Relaxed structures: P42/mnm RuO2(110) on Fm-3m VN(100)

4 cells of RuO2(110) on 9 of VN(100), with [1-1-2] along [011]; the film is strained by −1.1% and −2.7% in the plane and +0.8% along its normal. The learned potential PET-MAD placed the film on the substrate, for up to three pairs of terminations. DFT then relaxed up to 6 Å on each side of the interface, with the rest of the substrate held and the rest of the film rigid, and the same atoms of each slab alone.

The interface (54 N, 64 O, 32 Ru and 54 V atoms), relaxed in r2SCAN+rVV10:
204
Lattice="8.6962 0 0 0 8.6962 0 0 0 38.4" pbc="T T F"
N 0.005 0.003 7.133
N 2.903 0.003 7.133
N 5.802 0.003 7.133
N 0.005 2.902 7.133
N 2.903 2.902 7.133
N 5.802 2.902 7.133
N 0.005 5.801 7.133
N 2.903 5.801 7.133
N 5.802 5.801 7.133
V 1.45 1.45 7.382
V 4.349 1.45 7.382
V 7.247 1.45 7.382
V 1.45 4.349 7.382
V 4.349 4.349 7.382
V 7.247 4.349 7.382
V 1.45 7.248 7.382
V 4.349 7.248 7.382
V 7.247 7.248 7.382
V 0.002 2.895 9.183
V 2.901 2.895 9.183
V 5.8 2.895 9.183
V 0.002 5.794 9.183
V 2.901 5.794 9.183
V 5.8 5.794 9.183
V 0.002 8.693 9.183
V 2.901 8.693 9.183
V 5.8 8.693 9.183
N 1.453 1.447 9.294
N 4.352 1.447 9.294
N 7.251 1.447 9.294
N 1.453 4.346 9.294
N 4.352 4.346 9.294
N 7.251 4.346 9.294
N 1.453 7.245 9.294
N 4.352 7.245 9.294
N 7.251 7.245 9.294
N 0 0 11.329
N 2.899 0 11.329
N 5.798 0 11.329
V 1.449 1.449 11.329
V 4.348 1.449 11.329
V 7.247 1.449 11.329
N 0 2.899 11.329
N 2.899 2.899 11.329
N 5.798 2.899 11.329
V 1.449 4.348 11.329
V 4.348 4.348 11.329
V 7.247 4.348 11.329
N 0 5.798 11.329
N 2.899 5.798 11.329
N 5.798 5.798 11.329
V 1.449 7.247 11.329
V 4.348 7.247 11.329
V 7.247 7.247 11.329
N 4.391 1.336 13.342
N 7.139 1.448 13.302
N 1.522 1.49 13.339
V 5.607 2.913 13.296
N 1.462 4.21 13.297
N 7.243 4.352 13.343
N 4.344 4.47 13.343
V 0.192 5.771 13.302
N 7.397 7.237 13.292
V 2.883 8.683 13.298
V 0.005 0.166 13.422
V 8.67 2.763 13.396
V 3.114 2.879 13.354
V 2.714 5.781 13.384
V 5.83 5.964 13.365
N 4.271 7.217 13.37
N 1.421 7.326 13.395
V 5.826 8.49 13.38
V 7.387 1.49 15.28
V 1.44 4.475 15.279
V 7.133 7.251 15.262
N 2.883 0.008 15.404
N 5.798 0.072 15.372
V 1.325 1.432 15.385
V 4.316 1.548 15.385
N 2.824 2.898 15.369
N 5.826 2.893 15.364
N 0.023 2.966 15.435
V 4.313 4.263 15.407
V 7.235 4.365 15.431
N 2.923 5.815 15.431
N 5.78 5.776 15.419
N 8.656 5.833 15.389
N 8.667 8.644 15.449
V 1.464 7.229 15.496
V 4.411 7.261 15.461
V 5.659 0.008 17.291
N 4.354 1.442 17.34
N 7.237 1.57 17.342
V 3.054 2.812 17.331
V 5.983 3.056 17.303
N 1.486 4.321 17.28
V 0.05 5.74 17.29
N 7.204 7.274 17.3
V 2.754 8.542 17.329
N 1.443 1.334 17.391
N 4.46 4.324 17.403
N 4.207 7.261 17.459
V 8.486 0.093 17.571
V 0.154 2.868 17.589
N 7.312 4.42 17.59
V 2.901 5.619 17.563
V 5.736 6.051 17.58
N 1.38 7.179 17.61
O 7.934 0.102 19.273
O 0.714 2.865 19.275
O 2.965 5.103 19.288
O 5.712 6.556 19.308
O 5.259 0.542 19.724
O 3.392 2.417 19.653
O 1.428 0.253 20.497
Ru 3.375 0.546 20.473
Ru 8.67 1.482 20.546
Ru 5.265 2.431 20.469
O 7.215 2.714 20.497
Ru 2.09 3.724 20.511
O 5.557 4.375 20.512
O 3.102 7.291 20.505
Ru 6.579 7.929 20.522
Ru 7.522 4.675 20.556
O 0.776 5.038 20.555
Ru 4.33 5.832 20.561
O 7.893 6.617 20.558
Ru 1.137 6.985 20.553
O 7.586 0.367 21.745
O 1.069 2.6 21.74
O 3.21 4.74 21.747
O 5.449 6.923 21.752
O 3.257 0.42 22.415
O 5.393 2.549 22.413
O 7.575 4.73 22.446
O 1.081 6.933 22.444
Ru 4.327 1.484 23.649
O 5.661 0.15 23.662
Ru 7.587 0.398 23.688
O 0.821 0.645 23.671
O 7.833 2.321 23.667
Ru 1.068 2.568 23.684
O 2.994 2.817 23.666
Ru 6.494 3.65 23.665
O 1.312 4.497 23.682
Ru 3.242 4.742 23.688
O 5.165 4.989 23.671
Ru 8.676 5.831 23.668
O 3.49 6.673 23.668
Ru 5.414 6.921 23.69
O 7.343 7.165 23.685
Ru 2.161 8.013 23.665
O 3.24 0.396 24.921
O 5.414 2.57 24.921
O 7.588 4.744 24.921
O 1.066 6.918 24.921
O 7.587 0.399 25.612
O 1.065 2.573 25.612
O 3.239 4.747 25.612
O 5.413 6.921 25.612
Ru 8.673 1.486 26.842
Ru 2.151 3.66 26.842
Ru 4.324 5.834 26.842
Ru 6.499 8.008 26.842
O 1.313 0.149 26.863
Ru 3.238 0.398 26.881
O 5.163 0.649 26.86
O 3.487 2.323 26.863
Ru 5.412 2.572 26.881
O 7.337 2.824 26.86
O 5.661 4.497 26.863
Ru 7.586 4.746 26.881
O 0.815 4.998 26.86
O 7.835 6.671 26.863
Ru 1.064 6.92 26.881
O 2.989 7.172 26.86
O 7.585 0.399 28.067
O 1.063 2.573 28.067
O 3.237 4.747 28.067
O 5.411 6.921 28.067
O 3.245 0.392 28.827
O 5.419 2.566 28.827
O 7.593 4.74 28.827
O 1.071 6.915 28.827
Ru 7.591 0.396 29.945
Ru 1.068 2.57 29.945
Ru 3.242 4.744 29.945
Ru 5.416 6.918 29.945
O 5.673 0.139 30.094
O 0.811 0.654 30.08
Ru 4.327 1.482 30.126
O 7.846 2.313 30.094
O 2.985 2.829 30.08
Ru 6.501 3.657 30.126
O 1.324 4.487 30.094
O 5.159 5.003 30.08
Ru 8.675 5.83 30.126
O 3.498 6.661 30.094
O 7.333 7.177 30.08
Ru 2.153 8.005 30.126
O 3.233 0.4 31.247
O 5.407 2.574 31.247
O 7.581 4.748 31.247
O 1.059 6.922 31.247

The strained slab of P42/mnm RuO2(110) alone (64 O and 32 Ru atoms), relaxed in r2SCAN+rVV10:
96
Lattice="8.6962 0 0 0 8.6962 0 0 0 25.6" pbc="T T F"
O 7.53 0.439 6.811
O 1.008 2.613 6.811
O 3.182 4.787 6.811
O 5.356 6.961 6.811
Ru 8.624 1.519 7.915
Ru 2.102 3.693 7.915
Ru 4.276 5.867 7.915
Ru 6.45 8.041 7.915
O 1.274 0.173 7.982
O 5.103 0.692 7.996
O 3.448 2.347 7.982
O 7.277 2.865 7.996
O 5.622 4.521 7.982
O 0.755 5.04 7.995
O 7.796 6.695 7.982
O 2.929 7.214 7.995
Ru 3.189 0.432 8.148
Ru 5.363 2.606 8.148
Ru 7.537 4.78 8.148
Ru 1.015 6.954 8.148
O 7.537 0.432 9.242
O 1.015 2.606 9.242
O 3.189 4.78 9.242
O 5.363 6.954 9.242
O 3.183 0.438 10.007
O 5.357 2.612 10.007
O 7.531 4.787 10.007
O 1.009 6.961 10.007
O 5.606 0.189 11.191
Ru 7.532 0.437 11.171
O 0.762 0.686 11.196
Ru 4.271 1.524 11.239
O 7.781 2.363 11.191
Ru 1.01 2.611 11.171
O 2.936 2.86 11.196
Ru 6.445 3.698 11.239
O 1.258 4.537 11.191
Ru 3.184 4.785 11.171
O 5.11 5.034 11.196
Ru 8.619 5.872 11.239
O 3.432 6.711 11.191
Ru 5.358 6.96 11.171
O 7.284 7.208 11.196
Ru 2.097 8.046 11.239
O 3.184 0.437 12.456
O 5.358 2.611 12.456
O 7.533 4.785 12.456
O 1.01 6.959 12.456
O 7.531 0.44 13.147
O 1.008 2.614 13.147
O 3.183 4.788 13.147
O 5.357 6.962 13.147
O 1.257 0.189 14.398
Ru 3.182 0.439 14.416
O 5.107 0.69 14.395
Ru 8.617 1.527 14.377
O 3.431 2.363 14.398
Ru 5.356 2.613 14.416
O 7.281 2.864 14.395
Ru 2.095 3.701 14.377
O 5.605 4.537 14.398
Ru 7.53 4.787 14.416
O 0.759 5.038 14.395
Ru 4.269 5.875 14.377
O 7.779 6.712 14.398
Ru 1.008 6.961 14.416
O 2.933 7.212 14.395
Ru 6.443 8.049 14.377
O 7.529 0.44 15.602
O 1.007 2.614 15.602
O 3.181 4.788 15.602
O 5.355 6.962 15.602
O 3.189 0.433 16.362
O 5.363 2.607 16.362
O 7.537 4.781 16.362
O 1.015 6.955 16.362
Ru 7.535 0.437 17.48
Ru 1.012 2.611 17.48
Ru 3.186 4.785 17.48
Ru 5.36 6.959 17.48
O 5.617 0.179 17.629
O 0.755 0.695 17.615
O 7.791 2.353 17.629
O 2.929 2.869 17.615
O 1.268 4.527 17.629
O 5.103 5.043 17.615
O 3.442 6.701 17.629
O 7.277 7.217 17.615
Ru 4.271 1.523 17.661
Ru 6.445 3.697 17.661
Ru 8.619 5.871 17.661
Ru 2.097 8.045 17.661
O 3.177 0.44 18.782
O 5.351 2.614 18.782
O 7.525 4.788 18.782
O 1.003 6.963 18.782
